Relaxed crystal structures

LiGa (Fd-3m), relaxed in PBE:
{"group": "Fd-3m", "origin": 2, "cell": {"a": 6.252}, "sites": [["Li", "8a", 0.125, 0.125, 0.125], ["Ga", "8b", 0.375, 0.375, 0.375]]}

LiCd (Fd-3m), relaxed in PBE:
{"group": "Fd-3m", "origin": 2, "cell": {"a": 6.732}, "sites": [["Li", "8a", 0.125, 0.125, 0.125], ["Cd", "8b", 0.375, 0.375, 0.375]]}

LiPt (Fd-3m), relaxed in PBE:
{"group": "Fd-3m", "origin": 2, "cell": {"a": 6.145}, "sites": [["Li", "8a", 0.125, 0.125, 0.125], ["Pt", "8b", 0.375, 0.375, 0.375]]}

LiIr (Fd-3m), relaxed in PBE:
{"group": "Fd-3m", "origin": 2, "cell": {"a": 5.954}, "sites": [["Li", "8a", 0.125, 0.125, 0.125], ["Ir", "8b", 0.375, 0.375, 0.375]]}

LiAu (Fd-3m), relaxed in PBE:
{"group": "Fd-3m", "origin": 2, "cell": {"a": 6.418}, "sites": [["Li", "8a", 0.125, 0.125, 0.125], ["Au", "8b", 0.375, 0.375, 0.375]]}

MgAu (Fd-3m), relaxed in PBE:
{"group": "Fd-3m", "origin": 2, "cell": {"a": 6.627}, "sites": [["Mg", "8a", 0.125, 0.125, 0.125], ["Au", "8b", 0.375, 0.375, 0.375]]}

LiAl (Fd-3m), relaxed in PBE:
{"group": "Fd-3m", "origin": 2, "cell": {"a": 6.356}, "sites": [["Li", "8a", 0.125, 0.125, 0.125], ["Al", "8b", 0.375, 0.375, 0.375]]}

ScAl (Fd-3m), relaxed in PBE:
{"group": "Fd-3m", "origin": 2, "cell": {"a": 6.789}, "sites": [["Sc", "8a", 0.125, 0.125, 0.125], ["Al", "8b", 0.375, 0.375, 0.375]]}

NbAl (Fd-3m), relaxed in PBE:
{"group": "Fd-3m", "origin": 2, "cell": {"a": 6.46}, "sites": [["Nb", "8a", 0.125, 0.125, 0.125], ["Al", "8b", 0.375, 0.375, 0.375]]}

NaIn (Fd-3m), relaxed in PBE:
{"group": "Fd-3m", "origin": 2, "cell": {"a": 7.461}, "sites": [["Na", "8a", 0.125, 0.125, 0.125], ["In", "8b", 0.375, 0.375, 0.375]]}

LiIn (Fd-3m), relaxed in PBE:
{"group": "Fd-3m", "origin": 2, "cell": {"a": 6.9}, "sites": [["Li", "8a", 0.125, 0.125, 0.125], ["In", "8b", 0.375, 0.375, 0.375]]}

LiPd (Fd-3m), relaxed in PBE:
{"group": "Fd-3m", "origin": 2, "cell": {"a": 6.175}, "sites": [["Li", "8a", 0.125, 0.125, 0.125], ["Pd", "8b", 0.375, 0.375, 0.375]]}

NaAu (Fd-3m), relaxed in PBE:
{"group": "Fd-3m", "origin": 2, "cell": {"a": 6.905}, "sites": [["Na", "8a", 0.125, 0.125, 0.125], ["Au", "8b", 0.375, 0.375, 0.375]]}
